Relaxed structures from a DFT study of Al on Si's site next to interstitial C in Si (Fd-3m)

They can include metastable forms, forms that only their symmetry keeps from distorting, and reference structures, such as a clean host or a free molecule. Many lattices were held, and may come from another functional. Learned potentials proposed many of the starting structures, and made any amorphous part.

A supercell with the defect (1 Al, 1 C and 215 Si atoms, net moment 1 μB), relaxed in r2SCAN:
217
Lattice="16.3327 0 0 0 0 16.3327 0 -16.3327 0" pbc="T T T"
Si 0.674 -15.659 0.692
Si 6.133 -15.655 0.687
Si 11.539 -15.659 0.693
Si 3.407 -12.925 0.689
Si 8.876 -12.926 0.691
Si 14.282 -12.929 0.689
Si 0.678 -10.2 0.686
Si 6.14 -10.193 0.689
Si 11.571 -10.207 0.677
Si 3.407 -7.457 0.691
Si 8.848 -7.484 0.681
Si 14.29 -7.488 0.678
Si 0.674 -4.794 0.693
Si 6.125 -4.762 0.677
Si 11.566 -4.767 0.683
Si 3.403 -2.051 0.689
Si 14.275 -2.058 0.693
Si 8.844 -2.043 0.678
Si 4.771 -14.291 2.04
Si 15.645 -14.291 2.043
Si 2.042 -11.562 2.04
Si 7.508 -11.56 2.035
Si 12.925 -11.566 2.045
Si 4.773 -8.825 2.035
Si 10.211 -8.846 2.04
Si 15.649 -8.843 2.044
Si 7.486 -6.121 2.04
Si 12.929 -6.128 2.042
Si 4.767 -3.408 2.045
Si 10.204 -3.403 2.042
Si 15.643 -3.425 2.039
Si 2.042 -0.687 2.043
Si 7.49 -0.684 2.044
Si 12.908 -0.69 2.039
Si 10.207 -14.291 2.054
Si 2.041 -6.126 2.054
Si 3.406 -15.654 3.395
Si 8.853 -15.656 3.402
Si 14.27 -15.658 3.384
Si 0.679 -12.927 3.395
Si 6.143 -12.923 3.381
Si 11.561 -12.928 3.401
Si 3.409 -10.189 3.381
Si 8.856 -10.204 3.41
Si 14.286 -10.204 3.401
Si 0.677 -7.48 3.402
Si 6.129 -7.477 3.41
Si 11.569 -7.488 3.405
Si 3.404 -4.772 3.401
Si 8.844 -4.763 3.405
Si 14.285 -4.774 3.414
Si 0.675 -2.062 3.384
Si 6.129 -2.047 3.401
Si 11.559 -2.048 3.414
Si 2.044 -14.288 4.746
Si 7.506 -14.281 4.741
Si 12.909 -14.298 4.743
Si 4.786 -11.547 4.719
Si 2.051 -8.827 4.742
Si 2.035 -3.423 4.743
Si 15.632 -0.701 4.718
Si 10.214 -11.566 4.773
Si 15.65 -11.564 4.751
Si 7.492 -8.84 4.766
Si 12.93 -8.848 4.769
Si 4.766 -6.118 4.773
Si 10.208 -6.125 4.764
Si 15.649 -6.132 4.775
Si 7.485 -3.403 4.769
Si 12.924 -3.409 4.771
Si 4.768 -0.682 4.751
Si 10.2 -0.684 4.775
Si 0.656 -15.677 6.057
Si 6.159 -15.653 6.084
Si 11.566 -15.655 6.129
Si 3.431 -12.902 6.062
Si 8.849 -12.929 6.128
Si 14.257 -12.927 6.082
Si 0.679 -10.174 6.084
Si 6.128 -10.205 6.119
Si 11.578 -10.209 6.137
Si 3.404 -7.484 6.128
Si 8.851 -7.482 6.131
Si 14.289 -7.497 6.138
Si 0.678 -4.767 6.129
Si 6.124 -4.755 6.137
Si 11.564 -4.769 6.133
Si 3.406 -2.076 6.082
Si 8.836 -2.044 6.138
Si 14.289 -2.043 6.12
Si 4.821 -14.254 7.391
Si 15.598 -14.326 7.386
Si 2.078 -11.512 7.391
Si 2.007 -0.735 7.386
Si 10.207 -14.291 7.49
Si 7.486 -11.564 7.486
Si 12.943 -11.578 7.491
Si 15.661 -8.86 7.491
Si 4.769 -8.847 7.486
Si 10.213 -8.846 7.489
Si 2.041 -6.126 7.49
Si 7.486 -6.119 7.488
Si 12.929 -6.13 7.49
Si 4.755 -3.39 7.491
Si 10.203 -3.404 7.491
Si 15.648 -3.402 7.487
Si 7.473 -0.672 7.491
Si 12.931 -0.685 7.487
Si 3.281 -15.533 8.592
Si 0.799 -13.052 8.592
Si 14.293 -15.649 8.84
Si 6.125 -12.933 8.842
Si 11.574 -12.934 8.85
Si 3.4 -10.208 8.842
Si 8.85 -10.206 8.848
Si 6.127 -7.483 8.848
Si 3.398 -4.759 8.85
Si 0.684 -2.04 8.84
Si 8.84 -15.65 8.851
Si 14.371 -10.288 8.861
Si 0.683 -7.492 8.851
Si 11.587 -7.505 8.855
Si 14.288 -4.767 8.85
Si 8.827 -4.746 8.855
Si 6.044 -1.961 8.861
Si 11.565 -2.045 8.85
C 2.043 -14.29 9.048
Si 7.48 -14.287 10.211
Si 12.937 -14.296 10.209
Si 15.799 -11.715 10.177
Si 10.212 -11.57 10.207
Si 4.787 -11.545 10.202
Si 2.046 -8.852 10.211
Si 12.974 -8.89 10.199
Si 7.5 -8.833 10.209
Si 4.763 -6.12 10.207
Si 10.208 -6.125 10.205
Si 15.653 -6.129 10.208
Si 2.037 -3.396 10.209
Si 7.442 -3.358 10.199
Si 12.916 -3.417 10.213
Si 10.204 -0.68 10.208
Si 15.626 -0.706 10.203
Si 4.618 -0.534 10.177
Al 2.042 -14.292 10.925
Si 11.57 -15.655 11.569
Si 6.088 -15.625 11.566
Si 14.326 -12.956 11.564
Si 8.848 -12.929 11.569
Si 0.708 -10.245 11.566
Si 6.141 -10.191 11.564
Si 11.584 -10.217 11.566
Si 3.404 -7.485 11.569
Si 8.854 -7.478 11.57
Si 14.299 -7.501 11.568
Si 0.677 -4.763 11.569
Si 11.56 -4.773 11.572
Si 6.116 -4.749 11.566
Si 14.273 -2.06 11.569
Si 3.377 -2.007 11.564
Si 8.832 -2.033 11.568
Si 0.5 -15.833 11.799
Si 3.581 -12.752 11.802
Si 10.21 -14.291 12.927
Si 7.491 -11.566 12.932
Si 12.954 -11.581 12.916
Si 15.666 -8.87 12.916
Si 4.767 -8.842 12.932
Si 10.22 -8.847 12.923
Si 2.042 -6.123 12.927
Si 7.485 -6.113 12.923
Si 12.931 -6.136 12.925
Si 4.751 -3.379 12.916
Si 10.197 -3.402 12.925
Si 15.649 -3.408 12.935
Si 7.462 -0.667 12.916
Si 12.925 -0.684 12.935
Si 4.832 -14.278 13.034
Si 15.583 -14.305 13.03
Si 2.055 -11.502 13.034
Si 2.027 -0.75 13.03
Si 3.401 -15.654 14.321
Si 8.839 -15.65 14.282
Si 0.679 -12.932 14.321
Si 11.578 -12.933 14.283
Si 8.855 -10.204 14.286
Si 14.296 -10.213 14.287
Si 0.683 -7.493 14.282
Si 6.129 -7.478 14.286
Si 11.571 -7.489 14.292
Si 3.399 -4.755 14.283
Si 8.844 -4.762 14.292
Si 14.286 -4.772 14.289
Si 6.12 -2.037 14.287
Si 11.56 -2.047 14.289
Si 14.235 -15.667 14.359
Si 6.181 -12.917 14.359
Si 3.415 -10.152 14.358
Si 0.666 -2.097 14.359
Si 10.219 -11.567 15.641
Si 7.493 -8.84 15.644
Si 12.934 -8.85 15.648
Si 4.766 -6.113 15.641
Si 15.65 -6.136 15.643
Si 7.483 -3.399 15.648
Si 12.923 -3.409 15.648
Si 10.197 -0.682 15.643
Si 2.04 -14.293 15.675
Si 7.523 -14.293 15.687
Si 12.893 -14.291 15.689
Si 4.777 -11.556 15.676
Si 15.646 -11.565 15.665
Si 2.04 -8.81 15.687
Si 10.208 -6.125 15.651
Si 2.042 -3.439 15.69
Si 4.768 -0.686 15.665
Si 15.638 -0.694 15.679

A supercell with the defect (1 Al, 1 C and 63 Si atoms, net moment 1 μB), relaxed in r2SCAN:
65
Lattice="10.8884 0 0 0 0 10.8885 0 -10.8885 0" pbc="T T T"
Al 2.048 -3.398 0.027
Si 0.703 -10.242 0.67
Si 6.137 -10.195 0.669
Si 3.388 -7.455 0.666
Si 8.834 -7.498 0.674
Si 6.091 -4.741 0.67
Si 8.878 -2.056 0.667
Si 0.5 -4.944 0.891
Si 3.58 -1.865 0.905
Si 10.213 -8.872 2.014
Si 4.765 -8.822 2.014
Si 7.461 -6.12 2.014
Si 7.511 -0.679 2.014
Si 2.032 -6.188 2.118
Si 4.83 -3.39 2.13
Si 10.145 -3.412 2.118
Si 2.054 -0.615 2.13
Si 8.848 -10.209 3.394
Si 3.418 -10.148 3.432
Si 0.664 -7.546 3.427
Si 6.124 -7.484 3.394
Si 3.401 -4.766 3.418
Si 8.787 -4.78 3.427
Si 0.678 -2.043 3.418
Si 6.185 -2.026 3.433
Si 10.177 -6.155 4.733
Si 4.801 -0.644 4.741
Si 2.045 -8.847 4.785
Si 7.488 -8.845 4.758
Si 4.768 -6.13 4.764
Si 2.044 -3.401 4.766
Si 7.486 -3.4 4.785
Si 10.202 -0.676 4.765
Si 0.668 -10.192 6.115
Si 6.139 -10.194 6.146
Si 3.411 -7.511 6.117
Si 8.836 -7.497 6.139
Si 0.65 -4.794 6.069
Si 6.142 -4.776 6.116
Si 3.435 -2.009 6.069
Si 8.822 -2.034 6.117
Si 2.005 -6.173 7.403
Si 4.815 -3.363 7.408
Si 10.16 -3.439 7.403
Si 2.081 -0.63 7.408
Si 10.205 -8.854 7.496
Si 4.769 -8.837 7.501
Si 7.479 -6.128 7.496
Si 7.495 -0.675 7.501
Si 3.276 -4.649 8.6
Si 0.794 -2.168 8.6
Si 3.399 -10.206 8.849
Si 0.684 -7.491 8.845
Si 8.842 -4.76 8.844
Si 6.127 -2.045 8.849
Si 8.897 -10.257 8.872
Si 6.076 -7.435 8.872
C 2.043 -3.401 9.037
Si 2.043 -8.845 10.208
Si 7.488 -8.844 10.2
Si 10.183 -6.15 10.196
Si 4.64 -5.994 10.168
Si 7.488 -3.401 10.208
Si 10.338 -0.804 10.168
Si 4.785 -0.659 10.198

A supercell with the defect (1 Al, 1 C and 63 Si atoms, net moment 1 μB), relaxed in HSE06:
65
Lattice="10.8884 0 0 0 0 10.8885 0 -10.8885 0" pbc="T T T"
Al 2.049 -3.397 0.033
Si 0.704 -10.243 0.67
Si 6.138 -10.195 0.669
Si 3.387 -7.455 0.667
Si 8.834 -7.498 0.674
Si 6.09 -4.74 0.67
Si 8.878 -2.057 0.667
Si 0.497 -4.947 0.893
Si 3.584 -1.861 0.908
Si 10.213 -8.872 2.013
Si 4.765 -8.821 2.014
Si 7.461 -6.12 2.013
Si 7.511 -0.679 2.014
Si 2.03 -6.189 2.119
Si 4.832 -3.389 2.131
Si 10.144 -3.414 2.119
Si 2.056 -0.613 2.131
Si 8.848 -10.209 3.394
Si 3.419 -10.146 3.434
Si 0.664 -7.547 3.428
Si 6.123 -7.484 3.394
Si 3.4 -4.765 3.416
Si 8.785 -4.78 3.428
Si 0.679 -2.044 3.416
Si 6.187 -2.026 3.434
Si 10.177 -6.155 4.733
Si 4.801 -0.644 4.741
Si 2.044 -8.847 4.786
Si 7.488 -8.845 4.757
Si 4.767 -6.129 4.762
Si 2.044 -3.4 4.767
Si 7.486 -3.4 4.786
Si 10.203 -0.677 4.763
Si 0.668 -10.193 6.115
Si 6.138 -10.194 6.146
Si 3.411 -7.51 6.116
Si 8.836 -7.497 6.139
Si 0.65 -4.795 6.069
Si 6.14 -4.776 6.115
Si 3.435 -2.01 6.07
Si 8.822 -2.033 6.116
Si 2.005 -6.173 7.402
Si 4.815 -3.363 7.408
Si 10.16 -3.44 7.402
Si 2.081 -0.63 7.408
Si 10.205 -8.855 7.495
Si 4.769 -8.836 7.5
Si 7.478 -6.128 7.495
Si 7.496 -0.675 7.5
Si 3.276 -4.65 8.598
Si 0.794 -2.169 8.598
Si 3.399 -10.205 8.848
Si 0.683 -7.492 8.844
Si 8.84 -4.761 8.844
Si 6.128 -2.045 8.848
Si 8.898 -10.258 8.873
Si 6.075 -7.435 8.874
C 2.044 -3.4 9.042
Si 2.043 -8.844 10.208
Si 7.489 -8.844 10.2
Si 10.182 -6.151 10.194
Si 4.637 -5.992 10.168
Si 7.488 -3.401 10.208
Si 10.34 -0.807 10.168
Si 4.788 -0.656 10.196

A supercell with the defect (1 Al, 1 C and 63 Si atoms, net moment 1 μB), relaxed in PBEsol:
65
Lattice="10.8884 0 0 0 0 10.8885 0 -10.8885 0" pbc="T T T"
Al 2.044 -3.403 0.045
Si 0.702 -10.245 0.671
Si 6.134 -10.2 0.664
Si 3.393 -7.453 0.662
Si 8.832 -7.501 0.675
Si 6.088 -4.742 0.671
Si 8.88 -2.051 0.662
Si 0.477 -4.967 0.895
Si 3.591 -1.855 0.913
Si 10.214 -8.872 2.012
Si 4.767 -8.822 2.009
Si 7.462 -6.119 2.012
Si 7.51 -0.678 2.01
Si 2.036 -6.189 2.115
Si 4.833 -3.392 2.135
Si 10.144 -3.408 2.115
Si 2.053 -0.612 2.134
Si 8.847 -10.209 3.392
Si 3.422 -10.144 3.432
Si 0.664 -7.546 3.427
Si 6.124 -7.485 3.392
Si 3.398 -4.764 3.415
Si 8.786 -4.78 3.427
Si 0.68 -2.046 3.415
Si 6.188 -2.023 3.433
Si 10.179 -6.153 4.733
Si 4.802 -0.642 4.741
Si 2.048 -8.846 4.787
Si 7.488 -8.844 4.757
Si 4.766 -6.132 4.759
Si 2.044 -3.4 4.769
Si 7.487 -3.397 4.787
Si 10.201 -0.679 4.76
Si 0.663 -10.193 6.112
Si 6.14 -10.192 6.149
Si 3.414 -7.511 6.12
Si 8.837 -7.496 6.139
Si 0.652 -4.792 6.074
Si 6.141 -4.782 6.112
Si 3.435 -2.009 6.071
Si 8.822 -2.03 6.12
Si 2.007 -6.173 7.406
Si 4.819 -3.364 7.406
Si 10.159 -3.438 7.407
Si 2.081 -0.627 7.407
Si 10.204 -8.855 7.494
Si 4.773 -8.835 7.505
Si 7.477 -6.13 7.495
Si 7.498 -0.671 7.504
Si 3.276 -4.646 8.606
Si 0.796 -2.168 8.606
Si 3.396 -10.203 8.847
Si 0.687 -7.496 8.842
Si 8.835 -4.757 8.842
Si 6.129 -2.047 8.847
Si 8.901 -10.257 8.877
Si 6.075 -7.431 8.878
C 2.043 -3.4 9.043
Si 2.043 -8.846 10.212
Si 7.487 -8.846 10.198
Si 10.172 -6.16 10.181
Si 4.636 -5.986 10.163
Si 7.486 -3.4 10.212
Si 10.346 -0.807 10.163
Si 4.784 -0.66 10.187

A supercell with the defect (1 Al, 1 C and 63 Si atoms, net moment 1 μB), relaxed in RPBE:
65
Lattice="10.8884 0 0 0 0 10.8885 0 -10.8885 0" pbc="T T T"
Al 2.043 -3.404 0.053
Si 0.703 -10.243 0.67
Si 6.134 -10.199 0.665
Si 3.391 -7.453 0.663
Si 8.833 -7.5 0.672
Si 6.09 -4.741 0.67
Si 8.879 -2.053 0.663
Si 0.48 -4.964 0.895
Si 3.589 -1.856 0.91
Si 10.213 -8.871 2.012
Si 4.766 -8.822 2.01
Si 7.462 -6.12 2.011
Si 7.51 -0.679 2.011
Si 2.035 -6.189 2.115
Si 4.832 -3.391 2.132
Si 10.143 -3.41 2.115
Si 2.053 -0.613 2.131
Si 8.848 -10.208 3.392
Si 3.421 -10.145 3.431
Si 0.663 -7.546 3.427
Si 6.125 -7.485 3.391
Si 3.399 -4.764 3.414
Si 8.786 -4.781 3.427
Si 0.68 -2.046 3.414
Si 6.188 -2.023 3.433
Si 10.179 -6.154 4.734
Si 4.802 -0.642 4.742
Si 2.046 -8.847 4.787
Si 7.488 -8.845 4.756
Si 4.768 -6.13 4.759
Si 2.043 -3.401 4.768
Si 7.486 -3.398 4.787
Si 10.202 -0.678 4.76
Si 0.664 -10.192 6.113
Si 6.141 -10.192 6.147
Si 3.415 -7.509 6.116
Si 8.836 -7.496 6.139
Si 0.652 -4.792 6.073
Si 6.141 -4.78 6.113
Si 3.435 -2.009 6.07
Si 8.823 -2.03 6.118
Si 2.008 -6.173 7.405
Si 4.817 -3.364 7.407
Si 10.159 -3.437 7.406
Si 2.08 -0.628 7.408
Si 10.203 -8.856 7.495
Si 4.772 -8.834 7.502
Si 7.477 -6.13 7.496
Si 7.498 -0.671 7.502
Si 3.281 -4.651 8.609
Si 0.793 -2.164 8.61
Si 3.397 -10.203 8.846
Si 0.686 -7.495 8.841
Si 8.837 -4.757 8.841
Si 6.129 -2.046 8.846
Si 8.9 -10.258 8.877
Si 6.075 -7.433 8.878
C 2.042 -3.402 9.05
Si 2.043 -8.845 10.21
Si 7.487 -8.846 10.197
Si 10.175 -6.157 10.183
Si 4.638 -5.989 10.166
Si 7.486 -3.4 10.209
Si 10.343 -0.806 10.166
Si 4.784 -0.659 10.188
